Relaxed point defects in Ag2GeSeS2 (Cmc21)

Each is one defect in a periodic cell, named by the atoms that it adds and removes. Nearby atoms may have rearranged, and its site needn't be the most stable one. Unless it was free, the lattice is the bulk crystal's, which may come from another functional.

Ta in place of one Ag atom (Ag15Ge8S16Se8Ta, charge +1, atomic moments summing to 0.7 μB), loosely relaxed in r2SCAN:
48
Lattice="0 7.1092 -6.6564 0 7.1092 6.6564 11.9394 0 0" pbc="T T T"
Se 6.063 8.139 -4.442
S 1.906 8.411 -4.38
S 4.125 4.893 -4.152
S 10.049 8.512 -4.198
S 7.86 4.873 -4.095
Ge 5.995 5.887 -3.568
Ge 11.913 9.519 -3.643
Ag 1.978 6.034 -3.378
Ag 9.97 6.144 -3.38
Ag 4.09 9.542 -3.351
Ag 7.972 9.68 -3.248
Se 0.067 9.65 -1.182
Se 5.942 6.005 -1.098
S 7.818 2.235 -0.877
S 10.084 5.695 -0.885
S 1.846 5.815 -0.877
S 4.082 9.327 -0.854
S 9.987 12.862 -0.917
S 3.955 2.182 -0.834
Se 0.138 2.387 -0.819
S 7.808 9.282 -0.788
S 1.912 13.063 -0.732
Ge 6.022 1.134 -0.257
Ge 5.93 8.279 -0.259
Ge 0.021 4.81 -0.193
Ge 11.833 11.886 -0.249
Ta 2.06 1.086 -0.056
Ag 9.972 8.097 -0.133
Ag 9.827 0.953 -0.026
Ag 7.982 4.589 -0.003
Ag 3.894 4.652 0.009
Ag 1.991 8.173 -0.002
Ag 4.08 11.702 0.009
Ag 7.95 11.648 0.079
Se 5.914 8.166 2.211
Se 11.926 11.714 2.199
Se 0.06 4.7 2.26
S 10.084 8.48 2.367
S 4.089 4.839 2.514
S 7.821 4.887 2.477
S 1.794 8.46 2.481
Ge 5.957 5.889 3.025
Ge 11.886 9.493 3.141
Ag 9.882 6.173 3.253
Ag 3.87 9.628 3.257
Ag 7.995 9.562 3.274
Ag 2.108 6.169 3.383
Se 6.016 5.998 5.494

Ta in place of one Ag atom (Ag15Ge8S16Se8Ta, charge +3, atomic moments summing to 0.7 μB), loosely relaxed in r2SCAN:
48
Lattice="0 7.1092 -6.6564 0 7.1092 6.6564 11.9394 0 0" pbc="T T T"
Se 6.048 8.15 -4.451
S 1.851 8.422 -4.458
S 4.117 4.883 -4.164
S 10.056 8.527 -4.196
S 7.859 4.9 -4.132
Ge 11.871 9.596 -3.661
Ge 5.985 5.885 -3.58
Ag 1.996 6.043 -3.422
Ag 4.085 9.564 -3.375
Ag 9.892 6.188 -3.314
Ag 7.964 9.673 -3.239
Se 0.085 9.614 -1.194
Se 0.099 2.4 -1.052
Se 5.97 6.001 -1.117
S 7.764 2.206 -0.895
S 1.856 5.781 -0.919
S 4.086 9.31 -0.892
S 10.021 12.872 -0.861
S 4.036 2.145 -0.765
S 10.083 5.697 -0.849
S 7.824 9.292 -0.788
S 1.865 13.086 -0.672
Ge 5.942 8.275 -0.279
Ge 6.059 1.029 -0.223
Ge 0.03 4.839 -0.187
Ge 11.816 11.828 -0.223
Ta 2.028 1.141 -0.119
Ag 9.938 8.088 -0.054
Ag 9.836 1.006 -0.014
Ag 7.976 4.552 -0.004
Ag 3.931 4.661 -0.035
Ag 2.052 8.099 -0.028
Ag 4.079 11.646 0.015
Ag 7.926 11.666 0.043
Se 5.936 8.173 2.193
Se 11.872 11.745 2.218
Se 0.068 4.764 2.265
S 4.07 4.851 2.481
S 7.813 4.875 2.472
S 10.073 8.445 2.452
S 1.885 8.465 2.454
Ge 5.947 5.895 2.975
Ge 0.001 9.433 2.983
Ag 9.853 6.113 3.31
Ag 3.951 9.632 3.316
Ag 7.97 9.623 3.26
Ag 2.151 6.196 3.436
Se 5.962 5.967 5.472

Co in place of one Ag atom (Ag15CoGe8S16Se8, charge +2), loosely relaxed in r2SCAN:
48
Lattice="0 7.1092 -6.6564 0 7.1092 6.6564 11.9394 0 0" pbc="T T T"
Se 5.988 8.157 -4.465
S 1.739 8.476 -4.52
S 4.086 4.909 -4.194
S 10.058 8.485 -4.181
S 7.835 4.877 -4.124
Ge 5.963 5.896 -3.597
Ge 11.88 9.554 -3.618
Ag 2.023 6.219 -3.39
Ag 3.921 9.519 -3.411
Ag 9.933 6.111 -3.333
Ag 7.983 9.65 -3.282
Se 5.918 6.001 -1.124
Se 0.115 9.711 -1.148
S 3.878 1.989 -0.877
Se 0.207 2.267 -0.941
S 1.91 5.723 -0.897
S 4.069 9.348 -0.893
S 7.628 2.259 -0.839
S 10.173 5.675 -0.842
S 7.828 9.253 -0.811
S 10.095 12.923 -0.804
S 1.932 13.31 -0.748
Ge 5.874 1.056 -0.274
Ge 5.917 8.282 -0.283
Ge 0.1 4.694 -0.207
Ge 0.047 11.988 -0.218
Ag 3.932 4.416 -0.081
Ag 2.005 8.085 -0.093
Co 2.049 1.11 0.006
Ag 9.792 1.112 -0.049
Ag 8.02 4.64 -0.015
Ag 9.974 8.09 -0.013
Ag 8.043 11.622 0.048
Ag 3.96 11.749 -0.049
Se 0.03 4.715 2.249
Se 5.927 8.179 2.189
Se 0.04 11.755 2.258
S 4.069 4.833 2.431
S 1.913 8.436 2.407
S 7.809 4.881 2.485
S 10.134 8.473 2.51
Ge 5.927 5.891 2.988
Ge 0.089 9.434 3.073
Ag 9.851 6.115 3.35
Ag 7.998 9.589 3.333
Ag 3.918 9.691 3.326
Ag 2.096 6.139 3.382
Se 6.02 5.95 5.472

Co in place of one Ag atom (Ag15CoGe8S16Se8, charge +4), relaxed in r2SCAN:
48
Lattice="0 7.1092 -6.6564 0 7.1092 6.6564 11.9394 0 0" pbc="T T T"
S 1.885 8.444 -4.572
Se 5.998 8.149 -4.43
S 4.088 4.874 -4.151
S 10.102 8.465 -4.195
S 7.849 4.862 -4.134
Ge 11.938 9.551 -3.692
Ge 5.97 5.874 -3.573
Ag 9.953 6.082 -3.393
Ag 2.044 6.232 -3.369
Ag 3.955 9.535 -3.377
Ag 8.031 9.614 -3.304
Se 0.04 9.692 -1.212
Se 5.929 6.009 -1.099
Se 0.208 2.327 -0.987
S 7.63 2.255 -0.862
S 1.921 5.737 -0.9
S 10.143 5.677 -0.889
S 4.084 9.382 -0.869
S 3.806 2.048 -0.789
S 7.829 9.284 -0.823
S 10.057 12.934 -0.82
S 1.913 13.282 -0.723
Ge 5.922 8.296 -0.259
Ge 5.878 1.079 -0.22
Ge 0.084 4.743 -0.22
Ag 1.997 8.139 -0.186
Ge 11.934 11.956 -0.245
Co 1.997 1.121 -0.062
Ag 9.816 1.127 -0.052
Ag 3.941 4.47 -0.041
Ag 8.02 4.607 -0.027
Ag 9.859 8.015 0.005
Ag 7.998 11.648 0.031
Ag 3.913 11.781 -0.004
Se 0.039 4.723 2.24
Se 5.939 8.176 2.224
Se 0.056 11.741 2.22
S 1.909 8.4 2.371
S 4.064 4.832 2.462
S 7.809 4.856 2.474
S 10.114 8.436 2.484
Ge 5.936 5.882 3.016
Ge 0.077 9.405 3.019
Ag 9.84 6.085 3.339
Ag 3.887 9.629 3.33
Ag 8.025 9.584 3.315
Ag 2.127 6.139 3.416
Se 5.978 5.973 5.505

Co in place of one Ag atom (Ag15CoGe8S16Se8, atomic moments summing to 2 μB), loosely relaxed in r2SCAN:
48
Lattice="0 7.1092 -6.6564 0 7.1092 6.6564 11.9394 0 0" pbc="T T T"
Se 5.981 8.171 -4.461
S 1.803 8.45 -4.408
S 4.103 4.906 -4.193
S 10.038 8.482 -4.204
S 7.839 4.908 -4.137
Ge 11.915 9.481 -3.656
Ge 5.964 5.906 -3.605
Ag 3.906 9.543 -3.374
Ag 9.96 6.12 -3.323
Ag 2.016 6.159 -3.348
Ag 7.967 9.675 -3.292
Se 0.08 9.653 -1.194
Se 5.904 6.026 -1.13
Se 0.169 2.349 -1.027
S 7.714 2.235 -0.853
S 4.1 9.356 -0.858
S 3.976 2.052 -0.847
S 1.88 5.743 -0.848
S 10.126 5.667 -0.839
S 7.851 9.251 -0.812
S 10.068 12.884 -0.827
S 1.833 13.185 -0.751
Ge 5.918 1.112 -0.277
Ge 5.944 8.296 -0.285
Ge 0.027 11.931 -0.257
Ge 0.058 4.671 -0.245
Ag 9.868 1.079 -0.072
Ag 3.895 11.784 -0.07
Co 2.071 1.096 -0.014
Ag 3.912 4.45 -0.032
Ag 7.949 4.624 -0.017
Ag 2 8.124 -0.041
Ag 10.042 8.093 -0.037
Ag 8.027 11.624 0.027
Se 0.018 4.655 2.214
Se 5.939 8.183 2.191
Se 0.021 11.748 2.246
S 4.104 4.864 2.47
S 7.834 4.916 2.485
S 1.871 8.437 2.454
S 10.115 8.49 2.486
Ge 5.954 5.908 3.022
Ge 0.048 9.475 3.095
Ag 9.927 6.129 3.331
Ag 7.98 9.616 3.298
Ag 3.923 9.666 3.309
Ag 2.044 6.088 3.382
Se 6.013 5.977 5.504

Co in place of one Ag atom (Ag15CoGe8S16Se8, charge -2, atomic moments summing to 3.4 μB), loosely relaxed in r2SCAN:
48
Lattice="0 7.1092 -6.6564 0 7.1092 6.6564 11.9394 0 0" pbc="T T T"
S 1.893 8.357 -4.575
S 9.972 8.405 -4.49
S 4.151 4.985 -4.209
S 7.804 4.998 -4.119
Se 6 8.323 -4.088
Se 11.846 4.787 -4.03
Ge 11.899 9.231 -3.842
Ge 5.963 6.035 -3.518
Ag 2.1 6.17 -3.285
Ag 3.73 9.492 -3.22
Ag 9.766 6.313 -3.142
Ag 8.185 9.634 -3.103
Se 0.11 9.562 -1.523
S 7.567 2.278 -1.064
Se 5.923 6.021 -1.05
Se 0.088 2.368 -1.027
S 3.965 2.102 -0.936
S 1.895 5.752 -0.781
S 10.19 12.865 -0.791
S 1.864 13.205 -0.824
S 10.08 5.717 -0.706
S 4.078 9.373 -0.701
S 7.905 9.266 -0.625
Ag 9.604 1.048 -0.393
Co 2.082 1.112 -0.181
Ge 5.884 1.066 -0.172
Ge 0.039 4.703 -0.239
Ge 5.957 8.301 -0.224
Ag 1.843 8.185 -0.093
Ag 10.298 8.208 -0.116
Ge 0.131 11.774 -0.063
Ag 3.882 11.884 -0.129
Ag 3.938 4.419 -0.019
Ag 7.949 4.467 0.027
Ag 8.107 11.738 0.016
Se 0.028 4.505 2.178
Se 5.923 8.057 2.22
S 1.829 8.525 2.432
S 10.172 8.495 2.446
S 4.067 4.77 2.463
S 7.923 4.83 2.484
Ge 5.982 5.732 3.021
Ge 0.031 9.599 3.129
Ag 8.005 9.628 3.065
Ag 3.931 9.71 3.208
Ag 2.001 6.106 3.311
Ag 10.013 6.127 3.399
Se 6.047 5.904 5.407

Co in place of one Ag atom (Ag15CoGe8S16Se8, charge -1, atomic moments summing to 2.7 μB), loosely relaxed in r2SCAN:
48
Lattice="0 7.1092 -6.6564 0 7.1092 6.6564 11.9394 0 0" pbc="T T T"
Se 5.979 8.183 -4.466
S 1.857 8.351 -4.481
S 9.967 8.406 -4.311
S 4.104 4.897 -4.202
Se 11.893 4.692 -4.125
S 7.824 4.899 -4.136
Ge 11.903 9.284 -3.719
Ge 5.956 5.908 -3.623
Ag 3.865 9.506 -3.365
Ag 2.04 6.115 -3.27
Ag 8 9.652 -3.276
Ag 9.863 6.159 -3.206
Se 0.056 9.536 -1.372
Se 5.911 6.06 -1.143
Se 0.169 2.338 -0.996
S 4.024 2.141 -0.853
S 7.709 2.266 -0.892
S 10.12 12.887 -0.868
S 1.875 5.765 -0.76
S 7.853 9.285 -0.785
S 4.099 9.407 -0.843
S 1.867 13.272 -0.825
S 10.1 5.66 -0.735
Ge 5.934 1.137 -0.29
Ge 5.939 8.332 -0.289
Ag 9.85 1.044 -0.163
Ge 0.053 4.658 -0.203
Ge 0.092 11.864 -0.18
Co 2.134 1.131 -0.079
Ag 10.089 8.13 -0.077
Ag 1.952 8.205 -0.073
Ag 3.852 11.88 -0.091
Ag 3.943 4.517 -0.004
Ag 7.906 4.604 0.015
Ag 8.119 11.673 0.021
Se 0.014 4.524 2.228
Se 5.932 8.177 2.191
S 1.841 8.472 2.437
S 4.097 4.849 2.503
S 7.826 4.905 2.507
S 10.146 8.484 2.472
Ge 5.947 5.901 3.034
Ge 0.04 9.53 3.142
Ag 1.99 6.09 3.313
Ag 9.953 6.116 3.308
Ag 3.907 9.649 3.292
Ag 8.012 9.591 3.252
Se 6.035 6 5.508

Co in place of one Ag atom (Ag15CoGe8S16Se8, charge +1, atomic moments summing to 2.8 μB), loosely relaxed in r2SCAN:
48
Lattice="0 7.1092 -6.6564 0 7.1092 6.6564 11.9394 0 0" pbc="T T T"
Se 6.008 8.16 -4.436
S 1.847 8.487 -4.406
S 4.114 4.881 -4.161
S 10.071 8.488 -4.196
S 7.843 4.896 -4.133
Ge 11.923 9.531 -3.689
Ge 5.973 5.895 -3.586
Ag 9.95 6.111 -3.364
Ag 2.04 6.179 -3.382
Ag 3.977 9.562 -3.369
Ag 7.988 9.668 -3.281
Se 0.091 9.666 -1.207
Se 0.091 2.41 -1.094
Se 5.922 6.013 -1.117
S 10.121 5.684 -0.872
S 1.891 5.753 -0.889
S 4.106 9.341 -0.863
S 3.936 2.029 -0.772
S 7.677 2.237 -0.842
S 7.847 9.258 -0.806
S 10.066 12.893 -0.822
S 1.861 13.108 -0.731
Ge 0.058 4.734 -0.259
Ge 5.948 8.285 -0.275
Ge 11.937 11.916 -0.26
Ge 5.912 1.083 -0.231
Ag 9.833 1.094 -0.058
Ag 2.02 8.117 -0.062
Co 1.96 1.087 -0.043
Ag 3.925 4.477 -0.039
Ag 7.969 4.623 -0.009
Ag 9.998 8.077 -0.031
Ag 8.004 11.626 0.033
Ag 3.969 11.736 -0.025
Se 0.025 4.697 2.206
Se 5.931 8.187 2.201
Se 0.038 11.742 2.207
S 1.891 8.429 2.439
S 4.104 4.867 2.469
S 7.827 4.905 2.491
S 10.092 8.483 2.481
Ge 5.955 5.913 3.019
Ge 0.046 9.441 3.017
Ag 9.889 6.128 3.34
Ag 7.957 9.612 3.315
Ag 2.08 6.108 3.394
Ag 3.924 9.646 3.375
Se 6.004 5.976 5.506

V in place of one Ag atom (Ag15Ge8S16Se8V, charge +4), loosely relaxed in r2SCAN:
48
Lattice="0 7.1092 -6.6564 0 7.1092 6.6564 11.9394 0 0" pbc="T T T"
S 1.837 8.448 -4.508
Se 6.039 8.144 -4.443
S 4.11 4.866 -4.167
S 7.86 4.907 -4.154
S 10.036 8.535 -4.185
Ge 11.852 9.6 -3.653
Ge 5.973 5.878 -3.576
Ag 2.012 6.095 -3.456
Ag 4.033 9.537 -3.378
Ag 9.884 6.178 -3.298
Ag 7.948 9.691 -3.23
Se 0.083 9.661 -1.188
Se 5.961 5.998 -1.112
Se 0.167 2.363 -1.015
S 7.708 2.207 -0.908
S 1.877 5.765 -0.944
S 4.09 9.329 -0.885
S 10.102 5.68 -0.836
S 7.845 9.274 -0.788
S 10.042 12.905 -0.844
S 3.913 2.042 -0.747
S 1.864 13.208 -0.681
Ge 5.939 8.278 -0.275
Ge 6.001 1.027 -0.213
Ge 0.064 4.795 -0.207
Ge 11.866 11.889 -0.215
V 1.999 1.139 -0.052
Ag 3.935 4.571 -0.074
Ag 2.061 8.086 -0.06
Ag 9.818 1.056 -0.007
Ag 7.977 4.546 -0.018
Ag 9.953 8.063 -0.02
Ag 4.01 11.703 -0.012
Ag 7.945 11.657 0.025
Se 5.946 8.167 2.2
Se 11.874 11.747 2.224
Se 0.062 4.756 2.258
S 1.922 8.458 2.424
S 4.089 4.821 2.455
S 7.84 4.885 2.459
S 10.099 8.447 2.487
Ge 5.95 5.887 2.975
Ge 0.061 9.418 2.991
Ag 9.842 6.131 3.333
Ag 7.991 9.642 3.252
Ag 2.17 6.166 3.409
Ag 3.963 9.631 3.368
Se 5.962 5.963 5.472

V in place of one Ag atom (Ag15Ge8S16Se8V, charge +2, atomic moments summing to 1.8 μB), relaxed in r2SCAN:
48
Lattice="0 7.1092 -6.6564 0 7.1092 6.6564 11.9394 0 0" pbc="T T T"
Se 6.023 8.158 -4.435
S 1.847 8.502 -4.379
S 4.116 4.885 -4.164
S 10.066 8.489 -4.194
S 7.85 4.896 -4.132
Ge 11.882 9.57 -3.674
Ge 5.979 5.891 -3.58
Ag 2.031 6.137 -3.41
Ag 4.034 9.567 -3.362
Ag 9.931 6.123 -3.339
Ag 7.987 9.666 -3.266
Se 0.084 9.64 -1.2
Se 0.082 2.416 -1.08
Se 5.952 6.009 -1.115
S 7.706 2.227 -0.86
S 10.111 5.695 -0.858
S 1.877 5.768 -0.912
S 4.098 9.33 -0.869
S 3.974 2.075 -0.785
S 7.836 9.278 -0.799
S 10.047 12.888 -0.837
S 1.853 13.059 -0.733
Ge 5.948 8.283 -0.274
Ge 5.963 1.066 -0.22
Ge 0.051 4.77 -0.242
Ge 11.879 11.872 -0.246
Ag 3.934 4.565 -0.051
Ag 2.036 8.112 -0.051
V 1.992 1.081 -0.04
Ag 9.834 1.065 -0.042
Ag 7.984 4.588 0.001
Ag 9.965 8.086 -0.038
Ag 4.013 11.703 -0.013
Ag 7.963 11.65 0.04
Se 0.03 4.726 2.224
Se 5.939 8.181 2.2
Se 0.009 11.743 2.207
S 1.894 8.436 2.445
S 4.092 4.857 2.463
S 7.82 4.891 2.489
S 10.086 8.47 2.475
Ge 5.95 5.906 3.002
Ge 0.034 9.431 2.993
Ag 9.864 6.126 3.326
Ag 3.942 9.639 3.34
Ag 7.962 9.618 3.296
Ag 2.102 6.127 3.389
Se 5.985 5.977 5.494

V in place of one Ag atom (Ag15Ge8S16Se8V, atomic moments summing to 3.2 μB), loosely relaxed in r2SCAN:
48
Lattice="0 7.1092 -6.6564 0 7.1092 6.6564 11.9394 0 0" pbc="T T T"
Se 6.018 8.156 -4.456
S 1.891 8.404 -4.335
S 4.116 4.888 -4.196
S 10.032 8.466 -4.179
S 7.837 4.879 -4.124
Ge 11.93 9.444 -3.658
Ge 5.971 5.896 -3.596
Ag 2.006 6.059 -3.351
Ag 3.999 9.566 -3.36
Ag 9.939 6.096 -3.319
Ag 7.965 9.68 -3.283
Se 0.095 9.659 -1.211
Se 5.904 6.016 -1.119
Se 0.012 2.411 -1.03
S 7.84 2.242 -0.862
S 10.042 12.87 -0.879
S 4.067 2.093 -0.845
S 10.103 5.721 -0.83
S 1.862 5.751 -0.846
S 4.098 9.349 -0.849
S 7.83 9.272 -0.808
S 1.875 13.144 -0.765
Ge 6.038 1.139 -0.269
Ge 5.942 8.29 -0.276
Ge 0.002 11.93 -0.263
Ge 0.02 4.722 -0.225
Ag 10.027 8.142 -0.091
Ag 3.924 11.768 -0.068
Ag 9.874 0.975 0.002
V 2.033 1.195 -0.029
Ag 3.907 4.499 -0.017
Ag 7.952 4.621 -0.029
Ag 2.001 8.129 -0.046
Ag 8.006 11.642 0.038
Se 0.025 4.638 2.229
Se 5.926 8.176 2.201
Se 11.921 11.756 2.23
S 1.832 8.46 2.449
S 10.087 8.465 2.421
S 4.094 4.874 2.49
S 7.823 4.903 2.471
Ge 5.958 5.905 3.035
Ge 11.924 9.493 3.064
Ag 9.913 6.122 3.292
Ag 3.898 9.647 3.299
Ag 7.972 9.577 3.293
Ag 2.03 6.119 3.369
Se 6.017 5.991 5.513

V in place of one Ag atom (Ag15Ge8S16Se8V, charge -2, atomic moments summing to 1.7 μB), loosely relaxed in r2SCAN:
48
Lattice="0 7.1092 -6.6564 0 7.1092 6.6564 11.9394 0 0" pbc="T T T"
Ag 9.671 7.521 -6.084
Se 6.086 8.041 -4.594
S 4.161 4.869 -4.238
S 1.935 8.416 -4.187
Ge 11.87 9.558 -4.169
S 7.793 4.682 -4.059
S 9.934 8.508 -3.813
Ge 6.014 5.888 -3.592
Ag 9.943 5.972 -3.587
Ag 1.965 5.95 -3.45
Ag 4.29 9.488 -3.337
Ag 7.642 9.705 -3.218
Se 0.2 9.783 -1.421
Se 5.976 5.958 -1.083
S 10.2 5.673 -0.994
S 10.043 12.793 -0.998
S 8.422 2.13 -0.899
S 1.844 5.789 -0.929
S 3.462 2.292 -0.772
S 4.11 9.306 -0.829
S 1.882 13.095 -0.774
S 7.817 9.272 -0.746
Ge 6.251 1.643 -0.587
Ag 10.189 8.142 -0.36
Ge 0.004 11.866 -0.332
Ge 5.951 8.255 -0.22
Se 11.799 2.321 -0.111
Ag 8.099 4.508 -0.124
Ge 0.064 4.779 -0.122
Ag 1.876 8.2 -0.087
Ag 4.058 11.785 -0.142
Ag 3.892 4.666 0.066
Ag 7.922 11.717 0.058
V 1.947 1.067 0.171
Se 0.02 11.696 2.045
S 10.078 8.509 2.137
Se 5.748 8.134 2.238
Se 0.018 4.878 2.318
S 7.787 4.881 2.388
S 1.701 8.465 2.372
S 4.097 4.808 2.566
Ge 5.958 5.872 3.104
Ag 9.757 6.326 3.216
Ag 2.121 6.237 3.349
Ag 7.95 9.199 3.301
Ge 11.788 9.472 3.315
Ag 3.506 9.807 3.434
Se 6.056 6.162 5.481

V in place of one Ag atom (Ag15Ge8S16Se8V, charge -3, atomic moments summing to 2.4 μB), loosely relaxed in r2SCAN:
48
Lattice="0 7.1092 -6.6564 0 7.1092 6.6564 11.9394 0 0" pbc="T T T"
Ag 9.623 7.542 -6.021
Se 6.044 7.968 -4.778
S 4.142 4.779 -4.247
S 7.833 4.682 -4.133
S 1.957 8.45 -4.12
Ge 11.868 9.562 -4.133
Ge 6.004 5.862 -3.668
S 9.936 8.523 -3.746
Ag 9.943 5.98 -3.552
Ag 2.02 5.974 -3.447
Ag 4.43 9.465 -3.373
Ag 7.515 9.618 -3.33
Se 0.19 9.805 -1.369
Se 5.967 5.977 -1.178
Ge 6.209 1.654 -0.961
S 10.2 5.687 -0.957
S 1.841 5.811 -0.911
S 4.16 9.317 -0.87
S 10.056 12.832 -0.947
S 8.402 2.196 -0.763
S 7.79 9.265 -0.835
S 1.894 13.122 -0.758
S 3.435 2.346 -0.666
Ag 10.111 8.194 -0.372
Ge 0.017 11.896 -0.303
Se 11.805 2.301 -0.073
Ag 8.016 4.606 -0.112
Ge 0.07 4.784 -0.106
Ag 1.971 8.247 -0.105
Ge 5.963 8.21 -0.104
Ag 4.056 11.744 -0.127
Ag 7.924 11.642 0.016
Ag 3.951 4.742 0.054
V 1.958 1.068 0.249
Se 0.039 11.711 2.076
S 10.144 8.477 2.153
Se 0.021 4.882 2.34
S 7.779 4.899 2.42
S 1.747 8.461 2.367
Se 5.837 8.25 2.514
S 4.129 4.842 2.565
Ge 5.969 5.924 3.158
Ag 9.755 6.311 3.263
Ge 11.848 9.457 3.328
Ag 2.138 6.232 3.362
Ag 8.145 9.322 3.394
Ag 3.614 9.674 3.505
Se 6.078 6.127 5.524

V in place of one Ag atom (Ag15Ge8S16Se8V, charge -1, atomic moments summing to 1 μB), loosely relaxed in r2SCAN:
48
Lattice="0 7.1092 -6.6564 0 7.1092 6.6564 11.9394 0 0" pbc="T T T"
Se 6.061 8.072 -4.545
S 1.875 8.439 -4.266
S 4.152 4.877 -4.187
S 7.816 4.774 -4.087
S 10.026 8.549 -3.906
Ge 6.004 5.915 -3.572
Ge 0.019 9.547 -3.623
Ag 9.939 6.042 -3.484
Ag 1.987 6.014 -3.418
Ag 4.234 9.504 -3.319
Ag 7.715 9.685 -3.235
Se 0.219 9.727 -1.179
Se 5.958 5.963 -1.069
S 10.023 12.79 -0.966
S 8.353 2.175 -0.876
S 10.152 5.699 -0.931
S 1.844 5.754 -0.906
S 3.501 2.25 -0.768
S 4.143 9.343 -0.809
S 7.828 9.264 -0.756
Se 11.804 2.365 -0.709
S 1.903 13.129 -0.749
Ge 6.202 1.61 -0.487
Ge 0.011 11.973 -0.309
Ge 0.033 4.725 -0.206
Ag 10.085 8.116 -0.237
Ge 5.962 8.246 -0.209
Ag 8.036 4.532 -0.076
Ag 4.074 11.821 -0.079
V 1.81 1.18 0.045
Ag 2.064 8.098 -0.04
Ag 7.884 11.692 0.046
Ag 3.901 4.617 0.063
Ag 9.896 0.613 0.405
Se 0.014 11.734 2.082
Se 0.029 4.721 2.253
Se 5.817 8.146 2.253
S 10.077 8.481 2.26
S 7.804 4.882 2.424
S 1.779 8.427 2.413
S 4.113 4.816 2.56
Ge 5.97 5.877 3.124
Ge 11.877 9.475 3.136
Ag 9.82 6.23 3.229
Ag 7.948 9.391 3.315
Ag 2.099 6.144 3.357
Ag 3.689 9.724 3.416
Se 6.052 6.161 5.502

V in place of one Ag atom (Ag15Ge8S16Se8V, charge +1, atomic moments summing to 2.5 μB), loosely relaxed in r2SCAN:
48
Lattice="0 7.1092 -6.6564 0 7.1092 6.6564 11.9394 0 0" pbc="T T T"
Se 5.997 8.182 -4.475
S 1.762 8.466 -4.293
S 4.101 4.939 -4.203
S 10.019 8.495 -4.198
S 7.841 4.911 -4.125
Ge 5.97 5.92 -3.605
Ge 11.851 9.528 -3.616
Ag 3.957 9.54 -3.377
Ag 2.009 6.121 -3.35
Ag 9.936 6.14 -3.323
Ag 7.958 9.687 -3.264
Se 5.932 6.023 -1.136
Se 0.062 9.636 -1.15
Se 0.11 2.387 -1.037
S 4.104 2.129 -0.913
S 7.784 2.23 -0.866
S 1.878 5.742 -0.852
S 10.099 5.672 -0.853
S 4.105 9.351 -0.869
S 7.849 9.263 -0.804
S 10.032 12.856 -0.837
S 1.8 13.048 -0.765
Ge 5.999 1.114 -0.28
Ge 5.951 8.292 -0.291
Ge 0.035 4.719 -0.248
Ge 11.894 11.89 -0.237
Ag 3.946 11.755 -0.065
Ag 9.869 1.025 -0.05
V 2.116 1.083 -0.004
Ag 3.943 4.526 -0.032
Ag 7.95 4.603 -0.002
Ag 2.03 8.119 -0.045
Ag 9.983 8.061 -0.03
Ag 7.981 11.623 0.055
Se 0.016 4.675 2.217
Se 5.955 8.173 2.18
Se 0.001 11.738 2.229
S 4.101 4.857 2.48
S 7.829 4.907 2.483
S 1.879 8.444 2.457
S 10.11 8.483 2.483
Ge 5.955 5.904 3.017
Ge 0.041 9.46 3.065
Ag 3.952 9.68 3.232
Ag 9.889 6.132 3.325
Ag 7.976 9.62 3.285
Ag 2.073 6.105 3.37
Se 6.01 5.988 5.502

V in place of one Ag atom (Ag15Ge8S16Se8V, charge +3, atomic moments summing to 1 μB), loosely relaxed in r2SCAN:
48
Lattice="0 7.1092 -6.6564 0 7.1092 6.6564 11.9394 0 0" pbc="T T T"
Se 6.037 8.146 -4.423
S 1.836 8.495 -4.372
S 7.869 4.925 -4.154
S 10.042 8.519 -4.191
S 4.115 4.871 -4.146
Ge 11.879 9.587 -3.658
Ge 5.974 5.88 -3.565
Ag 2.019 6.12 -3.419
Ag 4.035 9.554 -3.366
Ag 9.924 6.172 -3.315
Ag 7.971 9.697 -3.25
Se 0.086 9.649 -1.187
Se 0.075 2.417 -1.058
Se 5.973 6.006 -1.096
S 7.728 2.186 -0.892
S 1.865 5.775 -0.915
S 4.108 9.332 -0.872
S 3.96 2.089 -0.771
S 10.085 5.681 -0.849
S 7.865 9.263 -0.803
S 10.021 12.88 -0.83
S 1.843 13.085 -0.713
Ge 5.951 8.284 -0.266
Ge 5.952 1.077 -0.212
Ge 0.048 4.78 -0.228
Ge 11.872 11.878 -0.225
Ag 3.931 4.588 -0.056
Ag 2.049 8.108 -0.051
Ag 9.846 1.045 -0.022
V 1.984 1.098 -0.024
Ag 7.978 4.52 -0.014
Ag 9.971 8.053 -0.005
Ag 7.935 11.63 0.025
Ag 4.017 11.691 0.013
Se 0.04 4.742 2.238
Se 5.956 8.166 2.21
Se 11.916 11.736 2.226
S 1.893 8.432 2.442
S 4.095 4.844 2.465
S 7.84 4.896 2.467
S 10.071 8.472 2.497
Ge 5.949 5.89 3.01
Ge 0.043 9.421 3.016
Ag 9.869 6.128 3.339
Ag 3.95 9.619 3.345
Ag 7.966 9.668 3.277
Ag 2.133 6.135 3.412
Se 5.97 5.982 5.51

V in place of one Ag atom (Ag15Ge8S16Se8V, charge -4), loosely relaxed in r2SCAN:
48
Lattice="0 7.1092 -6.6564 0 7.1092 6.6564 11.9394 0 0" pbc="T T T"
Se 6.208 7.918 -4.76
S 2.381 8.092 -4.462
S 4.224 4.72 -4.297
S 7.924 4.697 -4.178
Ge 0.057 9.512 -3.95
Ge 6.069 5.812 -3.683
Ag 9.908 6.187 -3.664
S 9.861 8.669 -3.739
Ag 4.501 9.434 -3.487
Ag 2.13 5.816 -3.316
Ag 7.524 9.814 -3.308
Se 5.959 5.963 -1.274
Se 11.931 9.837 -1.236
S 10.196 5.499 -1.081
S 4.101 9.313 -1.026
Se 6.114 12.962 -1.027
Ge 6.091 1.29 -0.874
S 7.652 9.173 -0.878
S 10.062 12.968 -0.867
S 1.902 13.136 -0.913
S 8.192 2.215 -0.775
S 1.853 5.823 -0.824
S 3.643 2.301 -0.708
Ag 9.813 7.923 -0.49
Ag 1.931 8.371 -0.179
Ge 11.938 11.95 -0.247
Ag 7.959 4.652 -0.096
Ag 3.913 11.659 -0.149
Se 0.194 2.257 -0.039
Ag 4.011 4.748 0.023
Ge 0.062 4.776 -0.049
Ge 5.807 8.158 0.049
Ag 8.132 11.446 -0.023
V 2.177 0.987 0.08
Ag 9.698 0.704 0.59
S 10.176 8.485 1.985
Se 0.045 11.808 2.126
Se 11.773 4.955 2.326
S 1.728 8.495 2.33
S 7.78 5.042 2.417
S 4.143 4.859 2.539
Se 5.897 8.328 3.101
Ge 5.947 5.949 3.247
Ag 2.066 6.168 3.152
Ge 11.793 9.466 3.257
Ag 9.716 6.48 3.377
Ag 8.394 9.462 3.381
Ag 3.575 9.663 3.433
